Relaxed point defects in Cu2ZnSiSeS3 (Cm)

Each is one defect in a periodic cell, named by the atoms that it adds and removes. Nearby atoms may have rearranged, and its site needn't be the most stable one. Unless it was free, the lattice is the bulk crystal's, which may come from another functional.

Cu in place of one Se atom (Cu13S18Se5Si6Zn6, charge -4, atomic moments summing to 0.5 μB), loosely relaxed in r2SCAN:
48
Lattice="7.4847 -3.7285 -5.3202 3.7944 -7.457 5.3201 -3.7944 -7.457 -5.3201" pbc="T T T"
Zn 5.219 -11.062 -7.123
S 3.782 -7.46 -6.795
Cu 3.075 -11.203 -6.302
Cu 4.396 -13.047 -5.667
Cu -0.026 -9.467 -5.371
Cu 4.033 -9.229 -5.42
Cu 7.436 -16.955 -5.293
Cu 3.66 -5.742 -5.321
Cu 7.442 -5.674 -5.085
S 2.222 -12.644 -4.798
S 1.981 -9.131 -4.241
S 5.497 -16.859 -4.094
S 1.745 -5.717 -4.096
S -1.857 -9.528 -4.013
S 5.471 -5.479 -4.01
S 5.786 -12.973 -3.935
S 5.729 -9.417 -3.935
S -1.996 -5.529 -3.949
Zn 2.011 -11.191 -3.095
Zn 1.719 -3.669 -2.902
Si 9.281 -14.962 -2.778
Si 1.809 -7.466 -2.818
Zn 5.528 -15.012 -2.695
Si 5.618 -11.199 -2.731
Zn 5.743 -7.363 -2.697
Si 5.517 -3.648 -2.653
S 3.571 -3.687 -1.611
Se 0.064 -11.292 -1.498
S 3.839 -11.228 -1.529
S 7.778 -7.472 -1.505
Se 3.503 -14.928 -1.413
S 0.157 -7.464 -1.446
Se 3.652 -7.46 -1.424
Se -0.192 -3.788 -1.375
Se 7.404 -11.169 -1.327
Cu 3.728 -9.471 -0.086
Cu 0.051 -9.297 -0.108
Cu 3.833 -5.401 -0.104
Cu 3.613 -13.002 -0.017
Cu 7.416 -9.143 -0.007
Cu 0.098 -5.756 0.046
S 5.529 -9.162 1.228
S 1.887 -9.474 1.289
S 2.019 -5.592 1.275
Si 5.319 -7.215 2.482
Si 1.988 -3.794 2.48
Zn 2.005 -7.531 2.676
S 3.783 -7.67 4.108

Cu in place of one Si atom (Cu13S18Se6Si5Zn6, charge -3), loosely relaxed in r2SCAN:
48
Lattice="7.4847 -3.7285 -5.3202 3.7944 -7.457 5.3201 -3.7944 -7.457 -5.3201" pbc="T T T"
S 3.839 -7.468 -6.763
Se 3.587 -11.216 -6.745
Cu 7.478 -16.895 -5.327
Cu 3.724 -13.163 -5.316
Cu 7.432 -12.94 -5.287
Cu -0.032 -9.526 -5.332
Cu 7.451 -9.433 -5.283
Cu 3.701 -9.252 -5.332
Cu 3.717 -5.683 -5.341
S 1.832 -5.645 -4.159
S 1.821 -9.271 -4.141
S 5.599 -5.483 -4.059
S 5.597 -16.911 -4.027
S 1.86 -13.172 -4.001
S 5.568 -12.948 -3.982
S -1.915 -9.453 -4.039
S 5.57 -9.428 -4.015
S -1.931 -5.476 -4.039
Zn 1.933 -11.081 -2.861
Zn 1.893 -3.827 -2.894
Si 5.548 -11.161 -2.757
Cu 1.724 -7.452 -2.783
Si 5.545 -3.768 -2.765
Zn 5.642 -14.934 -2.686
Zn -1.769 -7.469 -2.665
Zn 5.574 -7.463 -2.629
S 3.848 -11.149 -1.469
S 7.645 -7.454 -1.459
S 3.819 -3.762 -1.516
Se -0.097 -11.188 -1.387
Se 7.425 -11.161 -1.433
Se -0.115 -3.725 -1.397
Se 3.607 -14.924 -1.323
S 0.006 -7.457 -1.332
Se 3.648 -7.439 -1.331
Cu 3.75 -12.868 -0.002
Cu 3.787 -9.373 -0.005
Cu 7.525 -9.208 -0.007
Cu 3.808 -5.507 -0.014
Cu 0.003 -1.757 -0.004
S 1.893 -5.422 1.246
S 1.87 -9.468 1.265
S 5.655 -9.184 1.298
Zn 1.948 -7.435 2.479
Si 1.852 -11.198 2.559
Si 5.63 -7.456 2.562
Si 1.875 -3.72 2.565
S 3.886 -7.465 3.842

Cu in place of one Si atom (Cu13S18Se6Si5Zn6, charge -2, atomic moments summing to 0.9 μB), loosely relaxed in r2SCAN:
48
Lattice="7.4847 -3.7285 -5.3202 3.7944 -7.457 5.3201 -3.7944 -7.457 -5.3201" pbc="T T T"
S 3.842 -7.467 -6.767
Se 3.583 -11.217 -6.731
Cu 3.721 -5.674 -5.359
Cu 3.719 -13.169 -5.309
Cu 7.427 -12.933 -5.284
Cu -0.016 -9.524 -5.338
Cu 7.443 -9.44 -5.293
Cu 3.7 -9.257 -5.347
S 1.839 -5.67 -4.172
S 1.831 -9.243 -4.143
S 5.602 -5.477 -4.057
S 5.6 -16.906 -4.024
S 1.853 -13.165 -4.001
S 5.565 -12.943 -3.98
S -1.914 -9.452 -4.042
S 5.57 -9.427 -4.016
S -1.924 -5.476 -4.042
Zn 1.879 -3.839 -2.885
Si 5.55 -11.162 -2.754
Zn 1.922 -11.075 -2.842
Cu 1.736 -7.448 -2.768
Si 5.548 -3.759 -2.768
Zn 5.643 -14.931 -2.691
Zn -1.793 -7.468 -2.682
Zn 5.599 -7.453 -2.647
S 3.842 -11.146 -1.462
S 7.648 -7.451 -1.456
S 3.814 -3.764 -1.506
Se -0.099 -11.178 -1.379
Se 7.418 -11.154 -1.421
Se -0.112 -3.736 -1.393
Se 3.604 -14.928 -1.329
S -0.001 -7.465 -1.348
Se 3.668 -7.446 -1.33
Cu -0.003 -13.164 -0.008
Cu 3.76 -12.882 -0.025
Cu 3.791 -9.38 0.002
Cu 7.525 -9.2 -0.002
Cu 3.802 -5.503 -0.015
Cu 0.004 -1.761 -0.01
S 1.87 -9.464 1.268
S 5.655 -9.194 1.301
S 1.887 -5.435 1.252
Zn 1.942 -7.443 2.503
Si 1.854 -11.199 2.555
Si 5.62 -7.459 2.564
Si 1.873 -3.72 2.563
S 3.884 -7.462 3.849

Zn in place of one S atom (Cu12S17Se6Si6Zn7, charge -2), relaxed in r2SCAN:
48
Lattice="7.4847 -3.7285 -5.3202 3.7944 -7.457 5.3201 -3.7944 -7.457 -5.3201" pbc="T T T"
S 3.843 -7.529 -6.855
Se 3.505 -11.24 -6.787
Cu 3.763 -9.275 -5.415
Cu 3.779 -5.756 -5.444
Cu 3.705 -13.154 -5.328
Cu -0.018 -9.508 -5.326
Cu 7.61 -12.432 -4.692
Cu 7.626 -9.988 -4.705
S -1.999 -9.429 -4.195
S 1.91 -5.758 -4.172
S -2.002 -5.571 -4.181
S 5.6 -16.924 -4.109
S 1.899 -9.234 -4.146
S 5.619 -5.493 -4.143
S 1.833 -13.174 -4.031
S 5.527 -12.973 -3.967
S 5.541 -9.445 -3.987
Zn 5.622 -14.991 -2.756
Zn 1.867 -11.137 -2.78
Si -1.854 -11.023 -2.771
Zn -1.872 -7.517 -2.782
Si 1.799 -7.479 -2.77
Zn 5.742 -7.425 -2.756
Si -1.894 -3.94 -2.805
Zn 1.818 -3.84 -2.816
Si 5.52 -3.768 -2.833
Si 5.519 -11.2 -2.744
S 3.789 -3.743 -1.559
S 7.693 -7.424 -1.479
Se 3.582 -14.967 -1.394
S 3.816 -11.217 -1.445
Se 7.383 -11.165 -1.404
Zn -0.064 -7.492 -1.38
Se 3.761 -7.442 -1.436
Se -0.085 -10.89 -1.319
Se -0.124 -4.077 -1.346
Cu -0.042 -1.89 -0.252
Cu -0.056 -13.074 -0.22
Cu 3.799 -9.407 -0.083
Cu 3.802 -5.475 -0.078
Cu 3.762 -12.988 -0.012
Cu 7.513 -9.183 -0.03
S 2.023 -9.652 1.315
S 5.632 -9.221 1.266
S 2.027 -5.302 1.326
Zn 1.76 -7.471 2.267
Si 5.558 -7.48 2.534
S 3.783 -7.477 3.746

Zn in place of one S atom (Cu12S17Se6Si6Zn7, charge -4), relaxed in r2SCAN:
48
Lattice="7.4847 -3.7285 -5.3202 3.7944 -7.457 5.3201 -3.7944 -7.457 -5.3201" pbc="T T T"
Se 3.687 -11.116 -6.825
S 3.755 -7.315 -6.709
Cu 3.786 -13.118 -5.43
Cu 3.715 -9.177 -5.352
Cu 7.344 -5.287 -5.408
Cu 3.65 -5.522 -5.328
Cu 0.012 -9.548 -5.196
Cu 7.44 -17.506 -5.118
Cu 0.013 -6.193 -5
S -2.053 -9.417 -4.26
S 5.724 -9.309 -4.284
S 5.625 -12.867 -4.145
S 5.55 -16.926 -4.02
S 1.948 -13.144 -4.016
S 5.531 -5.417 -4.045
S 1.896 -9.362 -3.911
S 1.907 -5.833 -3.887
Zn -1.842 -7.215 -3.532
Zn 5.755 -14.779 -2.871
Si 5.18 -11.01 -2.874
Zn 5.74 -7.49 -2.865
Si 9.248 -14.703 -2.794
Si -1.707 -10.989 -2.779
Zn 9.19 -10.876 -2.762
Si 1.855 -7.593 -2.651
Zn 1.868 -3.716 -2.716
Si 5.58 -3.716 -2.717
Zn 2.053 -11.304 -2.368
S 7.65 -7.394 -1.567
Se 3.723 -15.116 -1.501
S 0.073 -7.53 -1.527
Se 7.187 -11.072 -1.434
S 3.868 -3.821 -1.419
Se -0.152 -3.592 -1.396
Se 3.741 -7.622 -1.344
Se 0.091 -11.539 -0.899
S 3.519 -11.577 -0.607
Cu 0.13 -5.683 -0.209
Cu 0.06 -9.276 -0.073
Cu 7.546 -9.123 -0.102
Cu 3.841 -5.609 0.039
Cu 3.678 -9.495 0.208
Zn 1.803 -12.462 0.826
S 5.687 -9.201 1.246
S 1.898 -5.345 1.184
S 1.788 -9.108 1.411
Si 5.646 -7.468 2.497
S 3.846 -7.458 3.602

Zn in place of one S atom (Cu12S17Se6Si6Zn7, charge -1, atomic moments summing to 0.6 μB), relaxed in r2SCAN:
48
Lattice="7.4847 -3.7285 -5.3202 3.7944 -7.457 5.3201 -3.7944 -7.457 -5.3201" pbc="T T T"
Se 3.553 -11.254 -6.773
S 3.857 -7.511 -6.843
Cu 3.834 -5.729 -5.456
Cu -0.006 -9.525 -5.368
Cu 3.797 -9.279 -5.441
Cu 3.68 -13.178 -5.306
Cu 7.522 -12.471 -4.795
Cu 7.552 -9.954 -4.777
S 1.915 -9.263 -4.2
S 1.934 -5.731 -4.235
S 5.618 -16.924 -4.097
S -1.93 -9.479 -4.143
S -1.952 -5.522 -4.143
S 5.651 -5.501 -4.13
S 1.8 -13.178 -4.029
S 5.52 -9.441 -3.964
S 5.493 -12.969 -3.943
Si 1.792 -7.478 -2.93
Zn 1.848 -11.14 -2.778
Zn -1.921 -7.508 -2.846
Zn 1.849 -3.83 -2.843
Si 5.555 -3.771 -2.838
Zn 5.629 -14.992 -2.737
Si 5.493 -11.195 -2.723
Si -1.889 -11.108 -2.74
Zn 5.691 -7.424 -2.733
S 3.823 -3.762 -1.57
Se 3.648 -7.445 -1.462
S 7.655 -7.447 -1.461
Se 3.586 -14.969 -1.385
S 3.788 -11.201 -1.436
Se 7.369 -11.156 -1.399
Zn 0.035 -7.466 -1.43
Se -0.098 -4.051 -1.356
Se -0.11 -10.91 -1.31
Cu -0.017 -13.069 -0.168
Cu 0.021 -1.904 -0.18
Cu 3.778 -9.389 -0.075
Cu 3.78 -5.49 -0.086
Cu 3.77 -12.983 -0.037
Cu 7.514 -9.194 0.003
S 1.974 -9.558 1.31
S 5.613 -9.213 1.261
S 1.984 -5.387 1.318
Zn 1.824 -7.471 2.413
Si 1.906 -11.318 2.535
Si 5.562 -7.48 2.546
S 3.827 -7.483 3.819

Zn in place of one S atom (Cu12S17Se6Si6Zn7, charge -3, atomic moments summing to 0.5 μB), loosely relaxed in r2SCAN:
48
Lattice="7.4847 -3.7285 -5.3202 3.7944 -7.457 5.3201 -3.7944 -7.457 -5.3201" pbc="T T T"
Se 3.708 -11.106 -6.836
S 3.762 -7.287 -6.676
Cu 3.8 -13.087 -5.425
Cu 3.75 -9.16 -5.368
Cu 3.688 -5.507 -5.284
Cu 7.394 -17.352 -5.224
Cu 0.084 -9.567 -5.248
Cu -0.008 -6.187 -4.999
S 5.735 -9.334 -4.267
S 5.639 -12.889 -4.142
S -1.876 -9.489 -4.097
S 5.601 -5.409 -4.054
S 5.553 -16.895 -4.036
S 1.957 -13.167 -4.024
S 1.938 -9.316 -3.947
S 1.901 -5.804 -3.913
Zn -1.867 -7.2 -3.456
Si 5.194 -11.036 -2.878
Zn 5.678 -7.493 -2.885
Zn 5.77 -14.788 -2.844
Si 9.239 -14.696 -2.751
Zn 9.215 -10.953 -2.702
Si 1.868 -7.559 -2.67
Zn 1.861 -3.724 -2.725
Si 5.602 -3.702 -2.739
Zn 2.12 -11.272 -2.502
Se 3.726 -15.114 -1.487
S 0.118 -7.511 -1.51
S 7.604 -7.412 -1.534
Se 7.182 -11.081 -1.418
S 3.883 -3.826 -1.447
Se -0.132 -3.584 -1.366
Se -0.141 -11.346 -1.321
Se 3.742 -7.608 -1.344
S 3.308 -11.575 -0.582
Cu 0.13 -5.674 -0.198
Cu 0.044 -9.267 -0.078
Cu 7.513 -9.155 -0.058
Cu 3.866 -5.599 0.02
Cu 0.027 -1.606 0.029
Cu 3.667 -9.498 0.183
Zn 1.777 -12.493 0.914
S 5.65 -9.207 1.25
S 1.92 -5.403 1.212
S 1.771 -9.13 1.398
Si 5.653 -7.481 2.515
Si 1.894 -3.697 2.55
S 3.872 -7.506 3.673

Zn in place of one Se atom (Cu12S18Se5Si6Zn7, charge -2), loosely relaxed in r2SCAN:
48
Lattice="7.4847 -3.7285 -5.3202 3.7944 -7.457 5.3201 -3.7944 -7.457 -5.3201" pbc="T T T"
Zn 5.295 -10.886 -7.669
S 3.761 -7.551 -6.797
Zn 3.382 -11.291 -6.323
Cu 3.641 -5.791 -5.374
Cu 7.403 -16.849 -5.317
Cu -0.07 -9.496 -5.306
Cu 3.926 -9.208 -5.257
Cu 7.443 -5.557 -5.212
Cu 3.816 -13.245 -5.062
S 5.503 -16.92 -4.078
S 1.799 -13.288 -4.059
S 1.894 -9.148 -4.144
S 1.772 -5.715 -4.076
S 5.484 -5.504 -4.09
S 5.726 -12.953 -3.969
S -1.929 -9.414 -3.998
S 5.72 -9.417 -3.951
Zn 2.014 -11.199 -3.033
Zn 5.575 -15.011 -2.787
Si 9.275 -14.898 -2.794
Si 1.792 -7.445 -2.779
Zn 1.787 -3.741 -2.786
Si 5.614 -11.189 -2.733
Zn 5.694 -7.367 -2.74
Si 5.571 -3.785 -2.687
Se -0.033 -11.192 -1.471
S 3.843 -11.194 -1.52
S 0.117 -7.443 -1.486
S 3.674 -3.73 -1.52
Se 3.568 -14.946 -1.375
Se 3.638 -7.446 -1.406
S 7.649 -7.314 -1.435
Se -0.206 -3.736 -1.38
Se 7.389 -11.17 -1.303
Cu 3.693 -12.942 -0.053
Cu 3.694 -9.44 -0.054
Cu 0.036 -9.221 -0.083
Cu 7.441 -9.077 -0.021
Cu 0.05 -5.732 -0.016
Cu 3.728 -5.445 -0.042
S 1.832 -12.839 1.224
S 1.853 -9.385 1.306
S 5.549 -9.224 1.254
S 1.883 -5.462 1.317
Si 1.883 -3.669 2.541
Si 5.498 -7.529 2.603
Zn 1.926 -7.423 2.625
S 3.832 -7.519 3.969

Zn in place of one Se atom (Cu12S18Se5Si6Zn7, charge -4), loosely relaxed in r2SCAN:
48
Lattice="7.4847 -3.7285 -5.3202 3.7944 -7.457 5.3201 -3.7944 -7.457 -5.3201" pbc="T T T"
Zn 5.341 -11.58 -7.442
S 3.792 -7.397 -6.797
Zn 3.301 -11.035 -6.312
Cu 4.379 -13.098 -5.741
Cu -0.011 -9.411 -5.391
Cu 7.44 -16.954 -5.305
Cu 3.868 -9.062 -5.292
Cu 3.625 -5.746 -5.258
Cu 7.432 -5.674 -5.101
S 2.259 -12.658 -4.835
S 5.52 -16.868 -4.063
S -1.849 -9.573 -4.053
S 1.906 -9.05 -4.142
S 5.748 -12.958 -3.961
S 5.672 -9.393 -3.956
S 1.719 -5.67 -4.049
S 5.469 -5.512 -4.016
S -2.01 -5.564 -3.937
Zn 2.044 -11.183 -3.138
Zn 1.751 -3.615 -2.871
Si 9.278 -14.988 -2.771
Si 5.595 -11.178 -2.753
Zn 5.559 -14.989 -2.694
Si 1.765 -7.412 -2.747
Zn 5.725 -7.392 -2.699
Si 5.553 -3.676 -2.661
S 3.632 -3.66 -1.593
Se 0.076 -11.292 -1.514
S 3.828 -11.214 -1.535
S 7.778 -7.551 -1.521
Se 3.513 -14.894 -1.424
Se 3.639 -7.451 -1.403
S 0.129 -7.428 -1.379
Se -0.185 -3.789 -1.374
Se 7.371 -11.176 -1.337
Cu 3.733 -9.474 -0.07
Cu 0.037 -9.314 -0.1
Cu 3.86 -5.389 -0.113
Cu 3.604 -12.985 -0.001
Cu 7.433 -9.189 0.033
Cu 0.075 -5.717 0.1
S 5.532 -9.12 1.238
S 1.88 -9.502 1.281
S 2.033 -5.61 1.265
Si 5.31 -7.164 2.495
Si 1.992 -3.838 2.489
Zn 1.966 -7.565 2.67
S 3.759 -7.669 4.098

Zn in place of one Se atom (Cu12S18Se5Si6Zn7, charge -1, atomic moments summing to 0.5 μB), relaxed in r2SCAN:
48
Lattice="7.4847 -3.7285 -5.3202 3.7944 -7.457 5.3201 -3.7944 -7.457 -5.3201" pbc="T T T"
Zn 5.56 -11.087 -7.764
S 3.753 -7.594 -6.791
Zn 3.531 -11.25 -6.603
Cu 3.644 -5.804 -5.407
Cu 7.417 -16.887 -5.276
Cu -0.067 -9.477 -5.32
Cu 7.454 -5.493 -5.251
Cu 3.782 -13.194 -5.154
Cu 3.851 -9.244 -5.243
S 5.48 -16.918 -4.092
S 1.865 -9.199 -4.104
S 1.795 -5.736 -4.07
S 5.483 -5.486 -4.117
S 1.81 -13.18 -4.049
S 5.666 -12.943 -3.976
S -1.923 -9.399 -4.005
S 5.684 -9.44 -3.979
S -1.951 -5.459 -4.043
Zn 5.582 -15.007 -2.791
Si 9.28 -14.941 -2.767
Zn 1.894 -11.17 -2.811
Si 1.842 -7.462 -2.78
Zn 5.668 -7.381 -2.789
Zn 1.767 -3.734 -2.783
Si 5.579 -11.189 -2.726
Si 5.498 -3.763 -2.72
S 3.833 -11.189 -1.467
S 7.608 -7.314 -1.457
S 3.664 -3.725 -1.511
Se 3.584 -14.922 -1.378
Se -0.115 -11.185 -1.378
S 0.195 -7.458 -1.439
Se 3.665 -7.451 -1.395
Se -0.204 -3.729 -1.355
Se 7.374 -11.173 -1.319
Cu 7.429 -9.087 -0.052
Cu 3.702 -12.947 -0.014
Cu 3.694 -9.429 -0.014
Cu 0.014 -9.209 -0.009
Cu 0.044 -5.713 -0.001
Cu 3.734 -5.438 -0.031
S 1.845 -9.429 1.33
S 5.562 -9.178 1.262
S 1.878 -5.441 1.319
Si 5.545 -7.466 2.575
Zn 1.913 -7.43 2.609
Si 1.859 -3.665 2.555
S 3.859 -7.468 3.911

Zn in place of one Se atom (Cu12S18Se5Si6Zn7, charge -3, atomic moments summing to 0.5 μB), relaxed in r2SCAN:
48
Lattice="7.4847 -3.7285 -5.3202 3.7944 -7.457 5.3201 -3.7944 -7.457 -5.3201" pbc="T T T"
Zn 5.399 -11.596 -7.474
S 3.76 -7.458 -6.799
Zn 3.321 -11.043 -6.409
Cu 4.366 -13.069 -5.703
Cu -0.042 -9.408 -5.369
Cu 7.443 -16.965 -5.288
Cu 3.66 -5.753 -5.308
Cu 3.85 -9.035 -5.213
Cu 7.431 -5.661 -5.119
S 2.259 -12.54 -4.839
S 5.491 -16.853 -4.106
S 1.866 -9.071 -4.101
S 1.753 -5.678 -4.061
S 5.764 -12.969 -3.96
S -1.868 -9.552 -4.023
S 5.689 -9.433 -3.974
S 5.481 -5.466 -4.003
S -1.997 -5.573 -3.939
Zn 2.022 -11.195 -3.049
Zn 1.73 -3.627 -2.862
Si 9.279 -15.005 -2.765
Si 1.821 -7.399 -2.765
Zn 5.513 -14.99 -2.71
Si 5.601 -11.206 -2.739
Zn 5.712 -7.388 -2.724
Si 5.487 -3.631 -2.697
S 3.612 -3.646 -1.583
Se 0.049 -11.299 -1.49
S 3.842 -11.22 -1.512
S 7.746 -7.505 -1.522
Se 3.506 -14.901 -1.408
S 0.178 -7.468 -1.416
Se 3.658 -7.447 -1.39
Se -0.195 -3.798 -1.354
Se 7.391 -11.182 -1.339
Cu 3.73 -9.478 -0.059
Cu 0.058 -9.319 -0.094
Cu 3.869 -5.375 -0.106
Cu 3.618 -12.989 0.007
Cu 7.398 -9.169 -0.01
Cu 0.091 -5.754 0.065
S 5.531 -9.139 1.243
S 1.884 -9.515 1.298
S 2.027 -5.6 1.26
Si 5.333 -7.2 2.486
Si 1.975 -3.84 2.497
Zn 1.987 -7.561 2.666
S 3.784 -7.657 4.082

Zn in place of one Cu atom (Cu11S18Se6Si6Zn7, charge +1), loosely relaxed in r2SCAN:
48
Lattice="7.4847 -3.7285 -5.3202 3.7944 -7.457 5.3201 -3.7944 -7.457 -5.3201" pbc="T T T"
S 3.816 -7.462 -6.777
Se 3.604 -11.181 -6.699
Cu 3.726 -13.164 -5.329
Cu 7.49 -12.911 -5.3
Cu -0.031 -9.452 -5.324
Cu 7.48 -9.447 -5.321
Cu 3.73 -9.207 -5.321
Cu 3.721 -5.715 -5.32
S 1.836 -13.177 -4.057
S 5.594 -12.909 -4.055
S -1.917 -9.467 -4.05
S 1.839 -9.187 -4.062
S 1.835 -5.727 -4.051
S 5.6 -5.47 -4.058
S 5.582 -16.897 -4.028
S 5.6 -9.449 -4.045
S -1.897 -5.475 -4.032
Zn 1.955 -11.177 -2.811
Si 5.569 -11.179 -2.761
Si 1.814 -7.461 -2.765
Zn 5.65 -7.465 -2.76
Si 5.58 -3.765 -2.751
Zn 1.906 -3.737 -2.778
Zn 5.653 -14.855 -2.741
Zn -1.85 -7.509 -2.734
S 3.857 -11.188 -1.458
S 0.1 -7.461 -1.46
S 7.614 -7.46 -1.459
S 3.861 -3.727 -1.472
Se 3.629 -14.922 -1.371
Se 7.385 -11.189 -1.37
Se -0.112 -11.142 -1.416
Se 3.631 -7.457 -1.381
Se -0.12 -3.74 -1.387
Zn -0.001 -13.128 -0.047
Cu 3.767 -12.943 -0.017
Cu 3.764 -9.435 -0.012
Cu 7.515 -9.207 -0.013
Cu 3.761 -5.476 -0.021
Cu -0.002 -1.773 -0.004
S 1.882 -9.455 1.27
S 5.631 -9.19 1.268
S 1.877 -5.473 1.257
Zn 1.878 -7.456 2.531
Si 5.637 -7.454 2.533
Si 1.812 -3.75 2.537
Si 1.841 -11.163 2.579
S 3.882 -7.496 3.835

Zn in place of one Si atom (Cu12S18Se6Si5Zn7, charge -2), relaxed in r2SCAN:
48
Lattice="7.4847 -3.7285 -5.3202 3.7944 -7.457 5.3201 -3.7944 -7.457 -5.3201" pbc="T T T"
S 3.831 -7.465 -6.77
Se 3.584 -11.215 -6.733
Cu 7.476 -16.898 -5.324
Cu 3.727 -13.17 -5.318
Cu 7.446 -12.952 -5.289
Cu -0.047 -9.502 -5.334
Cu 7.457 -9.419 -5.287
Cu 3.722 -9.243 -5.345
Cu 3.727 -5.686 -5.349
S 1.833 -5.606 -4.155
S 1.831 -9.312 -4.146
S 5.599 -5.471 -4.064
S 5.596 -16.91 -4.03
S 1.859 -13.181 -4.012
S 5.573 -12.938 -3.997
S -1.921 -9.452 -4.041
S 5.575 -9.43 -4.02
S -1.935 -5.477 -4.039
Si 5.553 -11.166 -2.758
Zn 1.919 -11.134 -2.832
Zn 1.777 -7.456 -2.775
Zn 1.881 -3.782 -2.846
Si 5.548 -3.756 -2.765
Zn 5.643 -14.925 -2.71
Zn -1.812 -7.469 -2.689
Zn 5.61 -7.448 -2.685
S 3.845 -11.162 -1.469
S 7.639 -7.456 -1.464
S 3.823 -3.754 -1.504
Se -0.104 -11.192 -1.383
Se 7.414 -11.161 -1.419
Se -0.127 -3.722 -1.389
Se 3.616 -14.924 -1.335
S -0.019 -7.457 -1.34
Se 3.703 -7.444 -1.31
Cu 3.735 -12.89 -0.01
Cu 3.78 -9.41 0.004
Cu 7.524 -9.205 -0.005
Cu 3.794 -5.482 -0.001
Cu 0.002 -1.751 -0.005
S 1.872 -9.463 1.268
S 5.653 -9.185 1.294
S 1.885 -5.434 1.252
Zn 1.94 -7.442 2.506
Si 1.847 -11.196 2.557
Si 5.623 -7.459 2.567
Si 1.87 -3.724 2.562
S 3.885 -7.462 3.846

Zn in place of one Si atom (Cu12S18Se6Si5Zn7, charge -1, atomic moments summing to 0.9 μB), loosely relaxed in r2SCAN:
48
Lattice="7.4847 -3.7285 -5.3202 3.7944 -7.457 5.3201 -3.7944 -7.457 -5.3201" pbc="T T T"
S 3.833 -7.469 -6.769
Se 3.588 -11.218 -6.726
Cu 3.715 -9.25 -5.353
Cu 3.722 -5.686 -5.359
Cu 7.474 -16.899 -5.326
Cu 3.726 -13.171 -5.318
Cu 7.437 -12.938 -5.292
Cu -0.036 -9.513 -5.347
Cu 7.447 -9.425 -5.295
S 1.835 -5.606 -4.155
S 1.834 -9.313 -4.143
S 5.599 -5.471 -4.067
S 5.595 -16.908 -4.024
S 1.859 -13.183 -4.009
S 5.569 -12.935 -3.99
S -1.914 -9.45 -4.04
S 5.571 -9.427 -4.017
S -1.927 -5.472 -4.047
Si 5.56 -11.164 -2.751
Zn 1.895 -11.136 -2.821
Zn 1.783 -7.452 -2.777
Zn 1.874 -3.778 -2.846
Si 5.557 -3.756 -2.769
Zn 5.644 -14.925 -2.708
Zn -1.819 -7.459 -2.702
Zn 5.635 -7.439 -2.697
S 3.834 -11.154 -1.469
S 7.644 -7.455 -1.458
S 3.819 -3.765 -1.5
Se -0.11 -11.183 -1.363
Se 7.416 -11.159 -1.407
S -0.017 -7.456 -1.35
Se -0.12 -3.73 -1.381
Se 3.614 -14.931 -1.328
Se 3.721 -7.444 -1.31
Cu 3.746 -12.893 -0.034
Cu 3.779 -9.411 -0.006
Cu 7.524 -9.202 -0.005
Cu 3.795 -5.481 -0.009
Cu 0.004 -1.757 -0.009
S 1.872 -9.462 1.272
S 5.65 -9.184 1.293
S 1.885 -5.439 1.257
Zn 1.934 -7.444 2.517
Si 1.848 -11.199 2.558
Si 5.614 -7.463 2.572
Si 1.87 -3.721 2.565
S 3.879 -7.463 3.855

Si in place of one S atom (Cu12S17Se6Si7Zn6, charge -2), relaxed in r2SCAN:
48
Lattice="7.4847 -3.7285 -5.3202 3.7944 -7.457 5.3201 -3.7944 -7.457 -5.3201" pbc="T T T"
Se 3.578 -11.19 -6.673
S 3.81 -7.406 -6.745
Cu 7.389 -16.95 -5.291
Cu 3.72 -13.173 -5.321
Cu -0.036 -9.422 -5.304
Cu 3.715 -9.187 -5.342
Cu 3.752 -5.676 -5.307
S 5.603 -12.915 -4.066
S 5.628 -9.428 -4.097
S 5.513 -16.929 -4.033
S 1.844 -13.197 -4.025
S -1.921 -9.451 -4.025
S 1.845 -9.213 -4.009
S 1.898 -5.725 -4.006
S 5.615 -5.435 -4.033
Zn -1.84 -7.302 -2.871
Zn 5.714 -14.931 -2.763
Si 5.586 -11.16 -2.802
Zn 5.661 -7.448 -2.799
Zn 1.885 -11.217 -2.689
Si 1.822 -7.464 -2.734
Zn 1.821 -3.744 -2.706
Si 5.559 -3.721 -2.722
S 3.902 -11.198 -1.482
S 7.605 -7.457 -1.48
Se 3.669 -14.923 -1.412
Se -0.169 -11.243 -1.36
Se 7.398 -11.159 -1.4
S 0.135 -7.49 -1.433
Se 3.671 -7.479 -1.373
S 3.827 -3.73 -1.439
Se -0.161 -3.668 -1.336
Cu 0.036 -5.682 -0.066
Cu 3.85 -12.91 0.001
Cu 3.719 -9.466 0.016
Cu 0.021 -9.247 -0.009
Cu 7.457 -9.198 -0.017
Cu 3.773 -5.491 -0.003
Cu 0.021 -1.707 0.014
Si 1.876 -12.964 1.038
S 1.855 -9.396 1.304
S 5.6 -9.213 1.287
S 1.876 -5.46 1.259
Si 1.826 -11.283 2.476
Zn 1.937 -7.449 2.516
Si 1.854 -3.714 2.532
Si 5.603 -7.481 2.577
S 3.866 -7.464 3.823
